Relaxed surfaces of KCB3N2 (Amm2)

Miller indices refer to the conventional cell with roughly a = 5.4 Å, b = 7.7 Å, c = 4.5 Å. A slab's termination, or an adsorbate's site, needn't be the most stable one. Unless it was free, the lattice is the bulk crystal's, which may come from another functional.

A (100) slab (18 B, 6 C, 6 K and 12 N atoms), relaxed in r2SCAN:
42
Lattice="4.471 0 0 0.0027 7.7425 0 0 0 31.3748" pbc="T T F"
K 3.113 2.363 7.999
B 1.473 5.199 10.349
B 1.506 0.012 10.399
C 4.465 0.014 10.421
C 2.23 3.883 10.383
B 3.745 3.903 10.427
N 4.466 5.182 10.396
B 3.702 6.448 10.37
N 2.227 6.467 10.384
N 2.23 1.309 10.463
B 3.715 1.31 10.482
B 1.466 2.58 10.453
N 4.458 2.599 10.478
K 0.818 6.332 13.013
K 3.03 2.488 13.077
B 1.488 0.045 15.679
C 4.448 0.036 15.678
N 2.213 1.334 15.696
B 3.695 1.34 15.695
B 1.449 2.603 15.702
N 4.442 2.62 15.703
C 2.214 3.907 15.696
B 3.725 3.916 15.696
B 1.461 5.211 15.68
N 4.45 5.205 15.679
N 2.208 6.491 15.672
B 3.686 6.474 15.673
K 0.795 6.359 18.298
K 3.052 2.461 18.361
B 1.508 0.032 20.948
B 1.481 5.181 20.893
N 4.467 5.18 20.912
N 2.224 6.47 20.896
B 3.703 6.451 20.922
C 4.464 0.012 20.992
N 2.23 1.311 20.979
B 3.707 1.328 21.026
B 1.466 2.577 21.005
N 4.461 2.596 20.991
C 2.231 3.885 20.954
B 3.743 3.883 20.976
K 0.879 6.234 23.376

A (100) slab (9 B, 3 C, 3 K and 6 N atoms), relaxed in r2SCAN with the first 7 atoms held:
21
Lattice="4.4697 0 0 2.2348 3.8724 0 0 0 28.739" pbc="T T F"
B 2.945 0 13.052
C 4.45 0 13.052
N 2.209 1.286 13.052
B 5.197 1.314 13.052
B 2.962 2.559 13.052
N 4.443 2.586 13.052
K 1.632 0 15.687
B 2.869 0 7.734
C 4.388 0 7.798
N 2.151 1.289 7.776
B 5.146 1.322 7.754
B 2.911 2.551 7.754
N 4.386 2.584 7.776
K 1.64 0 10.368
C 4.442 0 18.35
B 2.937 0 18.352
N 2.2 1.286 18.358
B 5.188 1.314 18.352
B 2.954 2.558 18.352
N 4.435 2.586 18.358
K 1.588 0 20.96
